Relaxed structures from a DFT study of the reaction Ni* + BF3(g) → [1 B in Ni's place, with 1 F adsorbed]* + NiF2(g) at a top Ni atom (originally bonded to 5 O) on bare NiO(100)

They can include metastable forms and reference structures, such as a clean host or a free molecule. Learned potentials proposed many of the starting structures, and made any amorphous part.

A slab (BFNi79O80, net moment 2 μB), relaxed in r2SCAN+rVV10 with the first 64 atoms held:
161
Lattice="11.7531 0 0 2.9383 11.7208 0 0 0 27.5" pbc="T T F"
O 0 0.001 6
O 2.938 0.001 6
O 5.876 0.001 6
O 8.815 0.001 6
Ni 1.469 1.471 6.013
Ni 4.407 1.471 6.012
Ni 7.346 1.471 6.012
Ni 10.284 1.471 6.012
O 2.938 2.932 6
O 5.876 2.932 6
O 8.815 2.932 6
O 11.753 2.932 6
Ni 1.469 4.401 6.013
Ni 4.407 4.401 6.013
Ni 7.346 4.401 6.013
Ni 10.284 4.401 6.013
O 2.938 5.862 6
O 5.876 5.862 6
O 8.815 5.862 6
O 11.753 5.862 6
Ni 4.407 7.331 6.013
Ni 7.346 7.331 6.013
Ni 10.284 7.331 6.013
Ni 13.222 7.331 6.013
O 2.938 8.792 6
O 5.877 8.792 6
O 8.815 8.792 6
O 11.753 8.792 6
Ni 4.407 10.261 6.013
Ni 7.346 10.261 6.013
Ni 10.284 10.261 6.013
Ni 13.222 10.261 6.013
Ni 2.938 2.915 8.049
Ni 5.877 2.915 8.049
Ni 8.815 2.915 8.049
Ni 11.753 2.915 8.049
Ni 2.938 5.845 8.049
Ni 5.877 5.845 8.049
Ni 8.815 5.845 8.049
Ni 11.753 5.845 8.049
Ni 2.938 8.775 8.049
Ni 5.877 8.775 8.049
Ni 8.815 8.775 8.049
Ni 11.753 8.775 8.049
Ni 2.938 11.705 8.049
Ni 5.876 11.705 8.049
Ni 8.815 11.705 8.049
Ni 11.753 11.705 8.049
O 1.469 1.448 8.062
O 4.407 1.448 8.061
O 7.346 1.448 8.061
O 10.284 1.448 8.062
O 1.469 4.378 8.062
O 4.407 4.378 8.062
O 7.346 4.378 8.062
O 10.284 4.378 8.062
O 4.407 7.308 8.062
O 7.346 7.308 8.062
O 10.284 7.308 8.062
O 13.222 7.308 8.062
O 4.407 10.238 8.062
O 7.346 10.238 8.062
O 10.284 10.238 8.062
O 13.222 10.238 8.062
Ni 1.474 1.438 10.131
Ni 4.406 1.441 10.134
Ni 7.341 1.446 10.13
Ni 10.285 1.439 10.126
O 2.946 2.903 10.135
O 5.873 2.91 10.14
O 8.809 2.911 10.136
O 11.751 2.899 10.125
Ni 1.471 4.371 10.13
Ni 4.403 4.379 10.139
Ni 7.342 4.374 10.136
Ni 10.289 4.37 10.126
O 2.929 5.825 10.125
O 5.892 5.824 10.135
O 8.814 5.838 10.131
O 11.75 5.838 10.13
Ni 4.396 7.3 10.11
Ni 7.346 7.302 10.124
Ni 10.289 7.302 10.129
Ni 13.227 7.302 10.136
O 2.929 8.777 10.127
O 5.892 8.777 10.136
O 8.815 8.768 10.13
O 11.749 8.767 10.131
Ni 4.405 10.224 10.138
Ni 7.342 10.23 10.137
Ni 10.288 10.234 10.127
Ni 13.223 10.232 10.129
O 2.944 11.697 10.133
O 5.879 11.692 10.14
O 8.812 11.696 10.138
O 11.746 11.706 10.127
O 4.397 7.293 12.084
O 1.482 1.419 12.2
O 4.413 1.429 12.211
O 10.281 1.438 12.194
O 7.336 1.456 12.205
Ni 2.94 2.898 12.214
Ni 5.868 2.919 12.225
Ni 8.816 2.902 12.205
Ni 11.758 2.885 12.203
O 1.46 4.34 12.178
O 4.421 4.382 12.228
O 7.325 4.406 12.234
O 10.284 4.359 12.194
Ni 8.83 5.819 12.197
Ni 11.767 5.826 12.213
Ni 2.946 5.854 12.245
Ni 5.833 5.882 12.214
O 7.351 7.298 12.201
O 10.279 7.298 12.201
O 13.212 7.295 12.206
Ni 2.948 8.736 12.243
Ni 5.839 8.701 12.214
Ni 8.831 8.771 12.196
Ni 11.766 8.762 12.215
O 4.425 10.202 12.224
O 7.33 10.19 12.237
O 10.281 10.239 12.198
O 13.209 10.248 12.179
Ni 2.942 11.679 12.209
Ni 5.875 11.667 12.227
Ni 8.815 11.695 12.208
Ni 11.75 11.702 12.203
Ni 1.48 1.39 14.249
Ni 7.347 1.436 14.25
Ni 10.294 1.409 14.243
Ni 1.44 4.309 14.241
Ni 7.405 4.302 14.25
Ni 10.321 4.332 14.243
O 2.816 5.672 14.242
Ni 7.57 7.277 14.199
Ni 10.367 7.276 14.245
O 2.813 8.871 14.243
Ni 10.315 10.223 14.246
Ni 13.188 10.232 14.24
O 2.957 11.7 14.25
Ni 4.409 1.423 14.256
O 2.958 2.826 14.259
O 8.83 2.886 14.259
O 11.749 2.855 14.256
O 5.884 2.963 14.282
Ni 4.323 4.388 14.271
O 8.844 5.781 14.265
O 11.747 5.813 14.253
O 5.798 6.074 14.344
Ni 13.339 7.269 14.269
O 5.794 8.492 14.347
O 8.838 8.791 14.268
O 11.738 8.751 14.255
Ni 4.324 10.15 14.269
Ni 7.407 10.261 14.26
O 5.89 11.589 14.282
O 8.827 11.702 14.264
O 11.739 11.712 14.258
B 5.318 7.282 14.846
F 4.592 7.279 15.961

A slab (BFNi79O80, net moment 2 μB), relaxed in r2SCAN+rVV10 with the first 64 atoms held:
161
Lattice="11.7531 0 0 2.9383 11.7208 0 0 0 27.5" pbc="T T F"
O 0 0.001 6
O 2.938 0.001 6
O 5.876 0.001 6
O 8.815 0.001 6
Ni 1.469 1.471 6.013
Ni 4.407 1.471 6.012
Ni 7.346 1.471 6.012
Ni 10.284 1.471 6.012
O 2.938 2.932 6
O 5.876 2.932 6
O 8.815 2.932 6
O 11.753 2.932 6
Ni 1.469 4.401 6.013
Ni 4.407 4.401 6.013
Ni 7.346 4.401 6.013
Ni 10.284 4.401 6.013
O 2.938 5.862 6
O 5.876 5.862 6
O 8.815 5.862 6
O 11.753 5.862 6
Ni 4.407 7.331 6.013
Ni 7.346 7.331 6.013
Ni 10.284 7.331 6.013
Ni 13.222 7.331 6.013
O 2.938 8.792 6
O 5.877 8.792 6
O 8.815 8.792 6
O 11.753 8.792 6
Ni 4.407 10.261 6.013
Ni 7.346 10.261 6.013
Ni 10.284 10.261 6.013
Ni 13.222 10.261 6.013
Ni 2.938 2.915 8.049
Ni 5.877 2.915 8.049
Ni 8.815 2.915 8.049
Ni 11.753 2.915 8.049
Ni 2.938 5.845 8.049
Ni 5.877 5.845 8.049
Ni 8.815 5.845 8.049
Ni 11.753 5.845 8.049
Ni 2.938 8.775 8.049
Ni 5.877 8.775 8.049
Ni 8.815 8.775 8.049
Ni 11.753 8.775 8.049
Ni 2.938 11.705 8.049
Ni 5.876 11.705 8.049
Ni 8.815 11.705 8.049
Ni 11.753 11.705 8.049
O 1.469 1.448 8.062
O 4.407 1.448 8.061
O 7.346 1.448 8.061
O 10.284 1.448 8.062
O 1.469 4.378 8.062
O 4.407 4.378 8.062
O 7.346 4.378 8.062
O 10.284 4.378 8.062
O 4.407 7.308 8.062
O 7.346 7.308 8.062
O 10.284 7.308 8.062
O 13.222 7.308 8.062
O 4.407 10.238 8.062
O 7.346 10.238 8.062
O 10.284 10.238 8.062
O 13.222 10.238 8.062
Ni 1.466 1.437 10.127
Ni 4.407 1.436 10.127
Ni 7.348 1.441 10.124
Ni 10.285 1.442 10.129
O 2.941 2.907 10.129
O 5.875 2.908 10.129
O 8.813 2.915 10.136
O 11.754 2.914 10.137
Ni 1.471 4.375 10.137
Ni 4.407 4.373 10.124
Ni 7.344 4.376 10.137
Ni 10.285 4.379 10.136
O 2.926 5.822 10.133
O 5.889 5.82 10.134
O 8.81 5.836 10.138
O 11.757 5.836 10.138
Ni 4.407 7.311 10.11
Ni 7.34 7.304 10.139
Ni 10.284 7.296 10.135
Ni 13.228 7.304 10.139
O 2.927 8.774 10.124
O 5.887 8.773 10.125
O 8.817 8.759 10.133
O 11.752 8.759 10.132
Ni 4.406 10.225 10.136
Ni 7.345 10.229 10.13
Ni 10.285 10.227 10.128
Ni 13.223 10.229 10.13
O 2.938 11.701 10.128
O 5.875 11.7 10.129
O 8.82 11.701 10.125
O 11.75 11.701 10.124
O 4.407 7.301 12.082
O 1.463 1.442 12.193
O 4.411 1.439 12.201
O 7.351 1.442 12.195
O 10.28 1.447 12.196
Ni 2.928 2.881 12.195
Ni 5.885 2.884 12.195
Ni 8.816 2.904 12.209
Ni 11.753 2.901 12.21
O 1.509 4.387 12.236
O 4.407 4.361 12.198
O 7.306 4.386 12.238
O 10.284 4.374 12.215
Ni 8.797 5.833 12.227
Ni 11.771 5.833 12.227
Ni 2.991 5.872 12.216
Ni 5.823 5.873 12.216
O 7.327 7.278 12.228
O 10.284 7.278 12.207
O 13.241 7.278 12.228
Ni 2.96 8.749 12.244
Ni 5.854 8.748 12.244
Ni 8.811 8.751 12.211
Ni 11.759 8.751 12.212
O 4.405 10.234 12.204
O 7.364 10.236 12.179
O 10.286 10.219 12.194
O 13.204 10.235 12.179
Ni 2.936 11.679 12.213
Ni 5.871 11.674 12.212
Ni 8.822 11.684 12.2
Ni 11.752 11.688 12.2
Ni 4.403 1.348 14.241
Ni 1.455 1.365 14.242
Ni 7.36 1.386 14.243
Ni 10.288 1.403 14.242
Ni 4.406 4.125 14.191
O 2.81 8.865 14.246
O 6.005 8.86 14.245
Ni 7.368 10.229 14.239
Ni 10.288 10.189 14.241
Ni 13.203 10.241 14.241
O 2.902 2.856 14.264
O 5.913 2.853 14.267
O 8.829 2.881 14.264
O 11.736 2.888 14.262
Ni 1.426 4.282 14.252
Ni 7.39 4.285 14.253
Ni 10.285 4.354 14.256
O 8.745 5.802 14.286
O 11.823 5.804 14.285
O 3.196 5.9 14.348
O 5.617 5.896 14.348
Ni 10.286 7.263 14.253
Ni 7.306 7.359 14.276
Ni 13.265 7.362 14.277
O 8.848 8.718 14.253
O 11.722 8.719 14.254
Ni 4.407 10.091 14.263
O 2.934 11.7 14.253
O 5.866 11.687 14.253
O 8.835 11.674 14.255
O 11.741 11.68 14.255
B 4.407 6.374 14.85
F 4.408 7.096 15.967

A slab (BFNi79O80, net moment 2 μB), relaxed in r2SCAN+rVV10 with the first 64 atoms held:
161
Lattice="11.7531 0 0 2.9383 11.7208 0 0 0 27.5" pbc="T T F"
O 0 0.001 6
O 2.938 0.001 6
O 5.876 0.001 6
O 8.815 0.001 6
Ni 1.469 1.471 6.013
Ni 4.407 1.471 6.012
Ni 7.346 1.471 6.012
Ni 10.284 1.471 6.012
O 2.938 2.932 6
O 5.876 2.932 6
O 8.815 2.932 6
O 11.753 2.932 6
Ni 1.469 4.401 6.013
Ni 4.407 4.401 6.013
Ni 7.346 4.401 6.013
Ni 10.284 4.401 6.013
O 2.938 5.862 6
O 5.876 5.862 6
O 8.815 5.862 6
O 11.753 5.862 6
Ni 4.407 7.331 6.013
Ni 7.346 7.331 6.013
Ni 10.284 7.331 6.013
Ni 13.222 7.331 6.013
O 2.938 8.792 6
O 5.877 8.792 6
O 8.815 8.792 6
O 11.753 8.792 6
Ni 4.407 10.261 6.013
Ni 7.346 10.261 6.013
Ni 10.284 10.261 6.013
Ni 13.222 10.261 6.013
Ni 2.938 2.915 8.049
Ni 5.877 2.915 8.049
Ni 8.815 2.915 8.049
Ni 11.753 2.915 8.049
Ni 2.938 5.845 8.049
Ni 5.877 5.845 8.049
Ni 8.815 5.845 8.049
Ni 11.753 5.845 8.049
Ni 2.938 8.775 8.049
Ni 5.877 8.775 8.049
Ni 8.815 8.775 8.049
Ni 11.753 8.775 8.049
Ni 2.938 11.705 8.049
Ni 5.876 11.705 8.049
Ni 8.815 11.705 8.049
Ni 11.753 11.705 8.049
O 1.469 1.448 8.062
O 4.407 1.448 8.061
O 7.346 1.448 8.061
O 10.284 1.448 8.062
O 1.469 4.378 8.062
O 4.407 4.378 8.062
O 7.346 4.378 8.062
O 10.284 4.378 8.062
O 4.407 7.308 8.062
O 7.346 7.308 8.062
O 10.284 7.308 8.062
O 13.222 7.308 8.062
O 4.407 10.238 8.062
O 7.346 10.238 8.062
O 10.284 10.238 8.062
O 13.222 10.238 8.062
Ni 1.468 1.439 10.137
Ni 4.403 1.444 10.134
Ni 7.347 1.443 10.13
Ni 10.291 1.433 10.133
O 2.938 2.912 10.142
O 5.872 2.91 10.137
O 8.819 2.901 10.131
O 11.754 2.907 10.137
Ni 1.469 4.374 10.137
Ni 4.404 4.376 10.136
Ni 7.349 4.367 10.13
Ni 10.281 4.369 10.129
O 2.926 5.822 10.125
O 5.891 5.822 10.116
O 8.813 5.835 10.133
O 11.748 5.834 10.127
Ni 4.412 7.307 10.103
Ni 7.345 7.308 10.133
Ni 10.279 7.301 10.128
Ni 13.22 7.302 10.123
O 2.927 8.776 10.135
O 5.89 8.776 10.122
O 8.817 8.767 10.129
O 11.749 8.769 10.127
Ni 4.41 10.223 10.144
Ni 7.345 10.237 10.128
Ni 10.282 10.236 10.126
Ni 13.229 10.225 10.141
O 2.942 11.692 10.142
O 5.87 11.701 10.136
O 8.819 11.709 10.126
O 11.758 11.695 10.136
O 4.439 7.282 12.072
O 1.465 1.437 12.213
O 7.353 1.444 12.204
O 10.295 1.416 12.208
O 4.398 1.458 12.208
Ni 2.931 2.916 12.223
Ni 5.868 2.912 12.22
Ni 8.823 2.883 12.204
Ni 11.754 2.891 12.215
O 1.473 4.389 12.227
O 4.407 4.4 12.242
O 7.337 4.366 12.204
O 10.274 4.352 12.203
Ni 8.801 5.83 12.22
Ni 11.733 5.816 12.196
Ni 2.966 5.889 12.212
Ni 5.861 5.859 12.167
O 7.346 7.283 12.221
O 10.275 7.293 12.198
O 13.194 7.291 12.179
Ni 2.981 8.681 12.236
Ni 5.872 8.746 12.237
Ni 8.808 8.771 12.206
Ni 11.739 8.764 12.197
O 4.4 10.202 12.234
O 10.285 10.238 12.195
O 13.244 10.183 12.234
O 7.369 10.259 12.173
Ni 2.951 11.653 12.234
Ni 5.871 11.685 12.221
Ni 8.818 11.711 12.203
Ni 11.764 11.678 12.211
Ni 7.417 4.264 14.239
Ni 10.225 7.271 14.247
Ni 13.035 7.259 14.201
O 8.849 8.756 14.249
O 6.051 8.901 14.218
Ni 10.275 10.222 14.245
Ni 7.387 10.28 14.237
O 2.926 0.007 14.259
O 5.897 0.002 14.26
Ni 1.461 1.386 14.259
Ni 4.397 1.445 14.255
Ni 7.348 1.413 14.251
Ni 10.303 1.372 14.254
O 8.837 2.842 14.265
O 5.854 2.922 14.271
O 11.746 2.857 14.268
O 2.916 2.953 14.277
Ni 1.413 4.332 14.26
Ni 10.263 4.324 14.252
Ni 4.356 4.385 14.284
F 5.988 5.708 14.251
O 8.77 5.814 14.27
O 11.692 5.778 14.259
O 2.936 5.999 14.261
Ni 7.323 7.391 14.283
O 2.966 8.465 14.306
O 11.716 8.763 14.258
Ni 4.477 10.087 14.293
Ni 13.2 10.188 14.269
O 2.944 11.579 14.284
O 11.764 11.661 14.259
B 3.534 7.225 14.937
O 4.294 7.155 15.945

A slab (BFNi79O80, net moment 2 μB), relaxed in r2SCAN+rVV10 with the first 64 atoms held:
161
Lattice="11.7531 0 0 2.9383 11.7208 0 0 0 27.5" pbc="T T F"
O 0 0.001 6
O 2.938 0.001 6
O 5.876 0.001 6
O 8.815 0.001 6
Ni 1.469 1.471 6.013
Ni 4.407 1.471 6.012
Ni 7.346 1.471 6.012
Ni 10.284 1.471 6.012
O 2.938 2.932 6
O 5.876 2.932 6
O 8.815 2.932 6
O 11.753 2.932 6
Ni 1.469 4.401 6.013
Ni 4.407 4.401 6.013
Ni 7.346 4.401 6.013
Ni 10.284 4.401 6.013
O 2.938 5.862 6
O 5.876 5.862 6
O 8.815 5.862 6
O 11.753 5.862 6
Ni 4.407 7.331 6.013
Ni 7.346 7.331 6.013
Ni 10.284 7.331 6.013
Ni 13.222 7.331 6.013
O 2.938 8.792 6
O 5.877 8.792 6
O 8.815 8.792 6
O 11.753 8.792 6
Ni 4.407 10.261 6.013
Ni 7.346 10.261 6.013
Ni 10.284 10.261 6.013
Ni 13.222 10.261 6.013
Ni 2.938 2.915 8.049
Ni 5.877 2.915 8.049
Ni 8.815 2.915 8.049
Ni 11.753 2.915 8.049
Ni 2.938 5.845 8.049
Ni 5.877 5.845 8.049
Ni 8.815 5.845 8.049
Ni 11.753 5.845 8.049
Ni 2.938 8.775 8.049
Ni 5.877 8.775 8.049
Ni 8.815 8.775 8.049
Ni 11.753 8.775 8.049
Ni 2.938 11.705 8.049
Ni 5.876 11.705 8.049
Ni 8.815 11.705 8.049
Ni 11.753 11.705 8.049
O 1.469 1.448 8.062
O 4.407 1.448 8.061
O 7.346 1.448 8.061
O 10.284 1.448 8.062
O 1.469 4.378 8.062
O 4.407 4.378 8.062
O 7.346 4.378 8.062
O 10.284 4.378 8.062
O 4.407 7.308 8.062
O 7.346 7.308 8.062
O 10.284 7.308 8.062
O 13.222 7.308 8.062
O 4.407 10.238 8.062
O 7.346 10.238 8.062
O 10.284 10.238 8.062
O 13.222 10.238 8.062
Ni 1.474 1.443 10.137
Ni 4.413 1.444 10.135
Ni 7.348 1.441 10.13
Ni 10.287 1.439 10.133
O 2.941 2.909 10.137
O 5.879 2.91 10.132
O 8.814 2.901 10.122
O 11.756 2.901 10.132
Ni 1.464 4.361 10.134
Ni 4.415 4.367 10.141
Ni 7.344 4.376 10.134
Ni 10.279 4.368 10.129
O 2.961 5.831 10.123
O 8.809 5.839 10.127
O 11.748 5.821 10.114
Ni 4.406 7.299 10.1
Ni 10.283 7.303 10.129
Ni 13.214 7.301 10.096
O 2.963 8.773 10.112
O 8.812 8.765 10.132
O 11.748 8.778 10.131
Ni 4.424 10.242 10.132
Ni 7.349 10.229 10.135
Ni 10.287 10.225 10.142
Ni 13.214 10.237 10.122
O 2.94 11.693 10.133
O 5.885 11.7 10.13
O 8.821 11.696 10.13
O 11.755 11.695 10.131
O 5.85 5.862 10.169
Ni 7.342 7.304 10.151
O 5.855 8.745 10.165
O 13.255 7.298 12.068
Ni 2.901 8.816 12.132
O 1.477 1.439 12.209
O 4.42 1.448 12.202
O 7.359 1.426 12.197
O 10.291 1.414 12.201
Ni 2.942 2.915 12.238
Ni 5.882 2.904 12.218
Ni 8.821 2.883 12.206
Ni 11.751 2.893 12.219
O 10.276 4.348 12.185
O 1.464 4.354 12.231
O 4.395 4.402 12.224
O 7.354 4.351 12.176
Ni 2.879 5.801 12.165
Ni 8.811 5.826 12.215
Ni 11.764 5.838 12.186
O 7.339 7.301 12.222
O 10.288 7.297 12.184
Ni 8.826 8.757 12.224
O 4.42 10.231 12.199
O 7.375 10.247 12.181
O 10.322 10.199 12.219
O 13.226 10.215 12.204
Ni 2.957 11.688 12.225
Ni 5.898 11.707 12.216
Ni 8.84 11.691 12.214
Ni 11.76 11.676 12.215
Ni 5.888 5.831 12.288
Ni 11.792 8.699 12.251
Ni 5.907 8.79 12.291
O 4.369 7.352 12.55
B 3.62 7.409 13.779
Ni 10.248 4.308 14.238
O 8.811 5.805 14.247
O 11.627 5.769 14.16
O 3.057 6.229 14.201
Ni 10.241 7.248 14.23
O 3.191 8.641 14.234
Ni 13.239 10.17 14.247
O 2.954 0.029 14.259
Ni 1.484 1.425 14.26
Ni 7.362 1.4 14.252
Ni 10.302 1.371 14.256
Ni 4.419 1.451 14.258
O 8.829 2.828 14.259
O 11.737 2.839 14.261
O 5.873 2.858 14.255
O 2.955 2.979 14.275
Ni 7.383 4.305 14.255
Ni 4.477 4.41 14.272
O 6.007 5.682 14.273
Ni 7.281 7.274 14.289
O 11.893 8.642 14.345
O 8.886 8.74 14.265
O 6.071 8.896 14.285
Ni 4.547 10.191 14.258
Ni 10.326 10.174 14.268
Ni 7.439 10.252 14.263
O 2.951 11.605 14.266
O 11.783 11.618 14.265
O 8.868 11.685 14.259
Ni 1.384 4.319 14.38
Ni 12.975 6.962 14.908
F 1.511 5.397 16.073
